Relaxed structures: P63mc CdS(10-10) on Pmn21 AgCd2GaS4(010)

2 cells of CdS(10-10) on 1 of AgCd2GaS4(010), with [0001] along [001]; the film is strained by −2.0% and −2.2% in the plane and +2.5% along its normal. The learned potential PET-MAD placed the film on the substrate, for up to three pairs of terminations. DFT then relaxed up to 6 Å on each side of the interface, with the rest of the substrate held and the rest of the film rigid, and the same atoms of each slab alone.

The interface (8 Ag, 40 Cd, 8 Ga and 56 S atoms), relaxed in r2SCAN+rVV10:
112
Lattice="6.6091 0 0 0 8.1352 0 0 0 61.44" pbc="T T F"
S 6.037 2.192 6.936
S 6.035 5.959 6.947
Cd 3.757 2.042 7.712
Cd 3.752 6.091 7.72
Ga 0.026 4.073 8.015
S 2.34 4.066 7.989
Ag 6.53 0.011 8.141
S 2.523 0.002 8.45
S 5.902 4.068 10.238
Ag 3.346 4.065 10.35
Ga 3.315 0 10.588
S 5.591 0 10.571
S 2.567 1.896 11.568
Cd 0.03 2.056 11.575
Cd 0.03 6.079 11.575
S 2.567 6.239 11.568
Cd 3.335 2.011 13.991
S 5.872 2.171 13.998
S 5.872 5.964 13.998
Cd 3.335 6.124 13.991
Ga 0.011 4.068 15.02
S 2.287 4.068 15.008
Ag 0.008 0 15.122
S 2.542 0 15.306
S 5.847 4.068 17.163
Ag 3.312 4.068 17.347
Ga 3.316 0 17.448
S 5.591 0 17.46
S 2.567 1.896 18.47
Cd 0.03 2.056 18.478
Cd 0.03 6.079 18.478
S 2.567 6.239 18.47
Cd 3.335 2.011 20.893
S 5.872 2.171 20.901
S 5.872 5.964 20.901
Cd 3.335 6.124 20.893
Ga 0.011 4.068 21.923
S 2.287 4.068 21.91
Ag 0.008 0 22.024
S 2.542 0 22.208
S 5.847 4.068 24.065
Ag 3.312 4.068 24.249
Ga 3.316 0 24.351
S 5.591 0 24.363
S 2.567 1.896 25.372
Cd 0.03 2.056 25.38
Cd 0.03 6.079 25.38
S 2.567 6.239 25.372
Cd 3.324 2.006 27.794
S 5.856 2.174 27.785
S 5.856 5.949 27.785
Cd 3.325 6.12 27.792
S 2.269 4.064 28.781
Ga 6.603 4.061 28.82
Ag 0.016 8.13 28.851
S 2.54 8.13 29.093
S 5.869 4.057 30.976
Ag 3.332 4.046 31.104
Ga 3.303 8.122 31.245
S 5.574 8.121 31.177
Cd 0.028 2.002 32.231
Cd 0.028 6.109 32.236
S 2.566 6.211 32.246
S 2.565 1.895 32.252
S 5.892 2.03 34.642
S 5.887 6.059 34.644
Cd 3.362 1.98 34.661
Cd 3.358 6.114 34.656
Cd 0.059 4.044 35.931
S 2.591 4.048 35.887
Cd 0.041 8.113 35.888
S 2.571 8.115 35.961
Cd 3.334 4.035 38.309
S 5.87 4.027 38.313
Cd 3.366 8.103 38.349
S 5.891 8.093 38.294
Cd 0.044 1.991 39.57
S 2.576 2.002 39.596
Cd 0.044 6.059 39.57
S 2.576 6.07 39.596
Cd 3.348 1.995 42.003
S 5.878 1.999 41.976
Cd 3.348 6.063 42.003
S 5.878 6.066 41.976
Cd 0.044 4.025 43.253
S 2.576 4.036 43.279
Cd 0.044 8.092 43.253
S 2.576 8.104 43.279
Cd 3.348 4.029 45.686
S 5.878 4.032 45.66
Cd 3.348 8.097 45.686
S 5.878 8.1 45.66
Cd 0.044 1.991 46.937
Cd 0.044 6.059 46.937
S 2.576 2.002 46.962
S 2.576 6.07 46.962
S 5.878 1.999 49.343
S 5.878 6.066 49.343
Cd 3.348 1.995 49.37
Cd 3.348 6.063 49.37
Cd 0.112 4.031 50.541
Cd 0.112 8.098 50.541
S 2.633 4.031 50.687
S 2.633 8.098 50.687
S 5.935 4.032 52.958
S 5.935 8.1 52.958
Cd 3.378 4.032 53.172
Cd 3.378 8.099 53.172
Cd 0.53 1.998 53.685
Cd 0.53 6.065 53.685
S 2.783 1.998 54.504
S 2.783 6.066 54.504

The strained slab of P63mc CdS(10-10) alone (24 Cd and 24 S atoms), relaxed in r2SCAN+rVV10:
48
Lattice="6.6091 0 0 0 8.1352 0 0 0 33.6" pbc="T T F"
S 6.088 2.006 6.766
S 6.089 6.074 6.766
Cd 3.837 2.001 7.587
Cd 3.837 6.069 7.587
Cd 0.077 4.04 8.091
Cd 0.077 8.108 8.091
S 2.632 4.036 8.318
S 2.631 8.104 8.318
S 5.941 4.027 10.58
S 5.941 8.095 10.58
Cd 3.422 4.035 10.731
Cd 3.423 8.103 10.731
Cd 0.044 1.991 11.9
S 2.576 2.002 11.926
Cd 0.044 6.059 11.9
S 2.576 6.07 11.926
Cd 3.348 1.995 14.333
S 5.878 1.999 14.306
Cd 3.348 6.063 14.333
S 5.878 6.066 14.306
Cd 0.044 4.025 15.583
S 2.576 4.036 15.609
Cd 0.044 8.092 15.583
S 2.576 8.104 15.609
Cd 3.348 4.029 18.016
S 5.878 4.032 17.99
Cd 3.348 8.097 18.016
S 5.878 8.1 17.99
Cd 0.044 1.991 19.267
S 2.576 2.002 19.292
Cd 0.044 6.059 19.267
S 2.576 6.07 19.292
Cd 3.348 1.995 21.7
S 5.878 1.999 21.673
Cd 3.348 6.063 21.7
S 5.878 6.066 21.673
Cd 0.112 4.031 22.87
Cd 0.112 8.098 22.87
S 2.633 4.031 23.017
S 2.633 8.098 23.017
S 5.935 4.032 25.288
S 5.935 8.1 25.288
Cd 3.378 4.032 25.503
Cd 3.378 8.099 25.503
Cd 0.53 1.998 26.015
Cd 0.53 6.065 26.015
S 2.783 1.998 26.834
S 2.783 6.066 26.834
